Relaxed structures: Pbcn Rh2O3(100) on Pnma Ba3GeO(010)

2 cells of Rh2O3(100) on 1 of Ba3GeO(010), with [01-1] along [001]; the film is strained by +3.1% and −0.9% in the plane and −0.6% along its normal. The learned potential PET-MAD placed the film on the substrate, for up to three pairs of terminations. DFT then relaxed up to 6 Å on each side of the interface, with the rest of the substrate held and the rest of the film rigid, and the same atoms of each slab alone.

The interface (30 Ba, 10 Ge, 94 O and 56 Rh atoms), relaxed in r2SCAN+rVV10:
190
Lattice="7.5074 0 0 0 7.5859 0 0 0 64.8" pbc="T T F"
Ba 5.199 1.669 6.92
O 4.145 3.684 6.858
Ba 5.694 5.381 7.027
Ba 2.91 3.92 8.998
Ba 0.664 0.147 9.178
Ge 7.208 3.423 9.156
Ge 3.862 7.307 9.254
Ba 5.333 1.646 11.41
Ba 5.843 5.399 11.385
O 0.057 7.572 11.74
O 3.684 3.782 11.835
Ba 1.61 2.164 12.23
Ba 2.143 5.957 12.23
Ge 3.682 0.236 14.503
Ba 4.296 3.687 14.503
Ge 0.071 4.029 14.503
Ba 6.965 7.48 14.503
Ba 1.61 2.164 16.776
Ba 2.143 5.957 16.776
O 0 0 17.178
O 3.754 3.793 17.178
Ba 5.364 1.629 17.581
Ba 5.897 5.422 17.581
Ba 0.542 0.106 19.853
Ge 7.436 3.557 19.853
Ba 3.212 3.899 19.853
Ge 3.825 7.35 19.853
Ba 5.364 1.629 22.126
Ba 5.897 5.422 22.126
O 0 0 22.529
O 3.754 3.793 22.529
Ba 1.61 2.164 22.931
Ba 2.143 5.957 22.931
Ge 3.682 0.236 25.204
Ba 4.296 3.687 25.204
Ge 0.071 4.029 25.204
Ba 6.965 7.48 25.204
Ba 1.61 2.164 27.476
Ba 2.143 5.957 27.476
O 7.391 0.182 27.561
O 3.863 3.979 27.561
Ba 5.469 1.961 28.272
Ba 5.785 5.755 28.274
Ge 0.128 3.814 30.124
Ge 3.689 0.04 30.181
Ba 1.932 5.707 32.182
Ba 1.909 2.025 32.278
Ba 5.596 2.048 32.251
Ba 5.642 5.781 32.275
O 4.007 3.936 32.43
O 7.071 2.315 34.189
O 2.058 3.55 34.221
O 3.291 6.132 34.197
O 5.865 7.343 34.153
Rh 0.246 0.393 34.36
Rh 3.963 0.42 34.435
Rh 0.188 4.216 34.438
Rh 3.899 4.23 34.487
O 2.054 0.736 35.144
O 5.783 4.558 35.137
O 0.518 6.078 35.128
O 4.256 2.286 35.151
Rh 2.308 2.58 36.019
Rh 6.095 2.565 36.004
Rh 2.341 6.375 36.006
Rh 6.089 6.418 35.992
O 6.848 0.735 36.438
O 0.474 3.387 36.408
O 3.162 4.511 36.376
O 4.243 7.2 36.401
O 4.984 2.603 37.748
O 6.104 5.281 37.742
O 1.225 6.393 37.749
O 2.339 1.469 37.752
Rh 0.431 0.691 38.1
Rh 4.208 0.681 38.094
Rh 0.456 4.474 38.09
Rh 4.211 4.482 38.092
O 6.141 0.399 38.883
O 0.176 2.65 38.87
O 2.396 4.188 38.864
O 3.931 6.441 38.865
Rh 2.121 2.354 39.621
Rh 5.857 2.361 39.622
Rh 5.875 6.147 39.621
Rh 2.104 6.154 39.622
O 1.307 0.443 39.939
O 3.982 1.543 39.941
O 5.061 4.236 39.939
O 0.228 5.335 39.941
O 6.936 2.336 41.368
O 2.102 3.438 41.37
O 3.183 6.129 41.368
O 5.856 7.231 41.37
Rh 0.226 0.462 41.687
Rh 3.995 0.455 41.688
Rh 0.242 4.248 41.688
Rh 3.979 4.255 41.687
O 2.052 0.743 42.457
O 4.262 2.287 42.451
O 5.806 4.536 42.457
O 0.508 6.08 42.451
Rh 2.318 2.577 43.224
Rh 6.086 2.57 43.222
Rh 2.332 6.363 43.222
Rh 6.072 6.37 43.224
O 6.885 0.696 43.542
O 0.457 3.386 43.546
O 3.131 4.489 43.542
O 4.21 7.178 43.546
O 2.337 1.492 44.968
O 5.006 2.594 44.971
O 6.091 5.284 44.968
O 1.253 6.387 44.971
Rh 0.457 0.676 45.288
Rh 4.196 0.681 45.291
Rh 0.442 4.474 45.291
Rh 4.211 4.469 45.288
O 6.141 0.395 46.06
O 0.177 2.64 46.057
O 2.387 4.188 46.06
O 3.93 6.433 46.057
Rh 2.121 2.354 46.825
Rh 5.857 2.361 46.825
Rh 5.875 6.147 46.825
Rh 2.104 6.154 46.825
O 1.307 0.443 47.143
O 3.982 1.543 47.145
O 5.061 4.236 47.143
O 0.228 5.335 47.145
O 6.936 2.336 48.572
O 2.102 3.438 48.573
O 3.183 6.129 48.572
O 5.856 7.231 48.573
Rh 0.226 0.462 48.89
Rh 3.995 0.455 48.891
Rh 0.242 4.248 48.891
Rh 3.979 4.255 48.89
O 2.052 0.743 49.661
O 4.262 2.287 49.655
O 5.806 4.536 49.661
O 0.508 6.08 49.655
Rh 2.318 2.577 50.427
Rh 6.086 2.57 50.426
Rh 2.332 6.363 50.426
Rh 6.072 6.37 50.427
O 6.885 0.696 50.745
O 0.457 3.386 50.75
O 3.131 4.489 50.745
O 4.21 7.178 50.75
O 2.337 1.492 52.171
O 5.006 2.594 52.175
O 6.091 5.284 52.171
O 1.253 6.387 52.175
Rh 0.457 0.676 52.492
Rh 4.196 0.681 52.494
Rh 0.442 4.474 52.494
Rh 4.211 4.469 52.492
O 6.138 0.393 53.261
O 0.172 2.636 53.255
O 2.385 4.186 53.261
O 3.926 6.429 53.255
Rh 2.112 2.346 54.02
Rh 5.852 2.357 54.022
Rh 2.098 6.15 54.022
Rh 5.866 6.139 54.02
O 1.33 0.441 54.349
O 5.083 4.234 54.349
O 3.969 1.561 54.352
O 0.216 5.354 54.352
O 6.923 2.321 55.766
O 2.078 3.426 55.76
O 3.169 6.114 55.766
O 5.832 7.219 55.76
Rh 0.245 0.441 56.12
Rh 3.966 0.472 56.126
Rh 3.999 4.234 56.12
Rh 0.212 4.265 56.126
O 4.276 2.286 56.938
O 0.522 6.079 56.938
O 2.046 0.758 56.952
O 5.8 4.551 56.952
Rh 6.168 2.536 57.589
Rh 2.288 2.667 57.584
Rh 2.414 6.329 57.589
Rh 6.042 6.459 57.584
O 6.831 0.678 57.913
O 0.449 3.333 57.92
O 3.077 4.472 57.913
O 4.203 7.126 57.92

The strained slab of Pbcn Rh2O3(100) alone (84 O and 56 Rh atoms), relaxed in r2SCAN+rVV10:
140
Lattice="7.5074 0 0 0 7.5859 0 0 0 38.4" pbc="T T F"
O 6.993 2.35 7.365
O 2.111 3.489 7.354
O 3.239 6.143 7.365
O 5.865 7.282 7.354
Rh 4.024 0.354 7.696
Rh 0.137 0.495 7.694
Rh 0.271 4.147 7.696
Rh 3.891 4.288 7.694
O 4.257 2.267 8.341
O 0.503 6.06 8.341
O 2.034 0.733 8.353
O 5.788 4.526 8.353
Rh 2.35 2.552 9.149
Rh 6.103 6.345 9.149
Rh 6.058 2.593 9.155
Rh 2.305 6.386 9.155
O 6.89 0.707 9.507
O 0.478 3.395 9.513
O 3.137 4.5 9.507
O 4.232 7.189 9.513
O 2.355 1.463 10.912
O 4.973 2.602 10.916
O 6.108 5.255 10.912
O 1.22 6.395 10.916
Rh 0.461 0.68 11.235
Rh 4.207 0.687 11.237
Rh 0.453 4.48 11.237
Rh 4.215 4.473 11.235
O 6.15 0.393 12.004
O 0.177 2.647 11.998
O 2.396 4.186 12.004
O 3.931 6.44 11.999
Rh 2.12 2.349 12.765
Rh 5.857 2.356 12.765
Rh 2.103 6.149 12.765
Rh 5.874 6.143 12.765
O 1.306 0.438 13.083
O 3.981 1.538 13.085
O 5.06 4.231 13.083
O 0.227 5.331 13.085
O 6.935 2.331 14.512
O 2.101 3.434 14.513
O 3.182 6.124 14.512
O 5.855 7.226 14.513
Rh 0.225 0.457 14.83
Rh 3.994 0.45 14.831
Rh 0.241 4.243 14.831
Rh 3.979 4.25 14.83
O 2.051 0.738 15.601
O 4.261 2.282 15.595
O 5.805 4.531 15.601
O 0.508 6.075 15.595
Rh 2.317 2.572 16.367
Rh 6.085 2.565 16.366
Rh 2.331 6.358 16.366
Rh 6.071 6.365 16.367
O 6.884 0.691 16.685
O 0.456 3.381 16.69
O 3.13 4.484 16.685
O 4.209 7.174 16.69
O 2.336 1.487 18.111
O 5.005 2.589 18.115
O 6.09 5.28 18.111
O 1.252 6.382 18.115
Rh 0.456 0.671 18.432
Rh 4.195 0.676 18.434
Rh 0.441 4.469 18.434
Rh 4.21 4.464 18.432
O 6.14 0.391 19.203
O 0.176 2.635 19.2
O 2.386 4.183 19.203
O 3.929 6.428 19.2
Rh 2.12 2.349 19.968
Rh 5.857 2.356 19.968
Rh 2.103 6.149 19.968
Rh 5.874 6.143 19.968
O 1.306 0.438 20.286
O 3.981 1.538 20.288
O 5.06 4.231 20.286
O 0.227 5.331 20.288
O 6.935 2.331 21.715
O 2.101 3.434 21.717
O 3.182 6.124 21.715
O 5.855 7.226 21.717
Rh 0.225 0.457 22.033
Rh 3.994 0.45 22.034
Rh 0.241 4.243 22.034
Rh 3.979 4.25 22.033
O 2.051 0.738 22.804
O 4.261 2.282 22.798
O 5.805 4.531 22.804
O 0.508 6.075 22.798
Rh 2.317 2.572 23.57
Rh 6.085 2.565 23.569
Rh 2.331 6.358 23.569
Rh 6.071 6.365 23.57
O 6.884 0.691 23.889
O 0.456 3.381 23.893
O 3.13 4.484 23.889
O 4.209 7.174 23.893
O 2.336 1.487 25.315
O 5.005 2.589 25.318
O 6.09 5.28 25.315
O 1.252 6.382 25.318
Rh 0.456 0.671 25.635
Rh 4.195 0.676 25.638
Rh 0.441 4.469 25.638
Rh 4.21 4.464 25.635
O 6.137 0.389 26.405
O 0.171 2.632 26.398
O 2.384 4.182 26.405
O 3.925 6.425 26.398
Rh 2.112 2.341 27.163
Rh 5.851 2.352 27.166
Rh 2.097 6.145 27.166
Rh 5.865 6.134 27.163
O 1.329 0.436 27.493
O 3.968 1.557 27.495
O 5.083 4.229 27.493
O 0.215 5.35 27.495
O 6.922 2.317 28.909
O 2.077 3.421 28.904
O 3.168 6.11 28.909
O 5.831 7.214 28.904
Rh 0.244 0.436 29.264
Rh 3.965 0.468 29.269
Rh 3.998 4.229 29.264
Rh 0.211 4.261 29.269
O 2.045 0.754 30.095
O 4.275 2.282 30.082
O 5.799 4.546 30.095
O 0.521 6.075 30.082
Rh 6.167 2.531 30.732
Rh 2.287 2.662 30.728
Rh 2.413 6.324 30.732
Rh 6.041 6.455 30.728
O 6.83 0.674 31.056
O 0.448 3.329 31.064
O 3.077 4.467 31.056
O 4.202 7.122 31.064
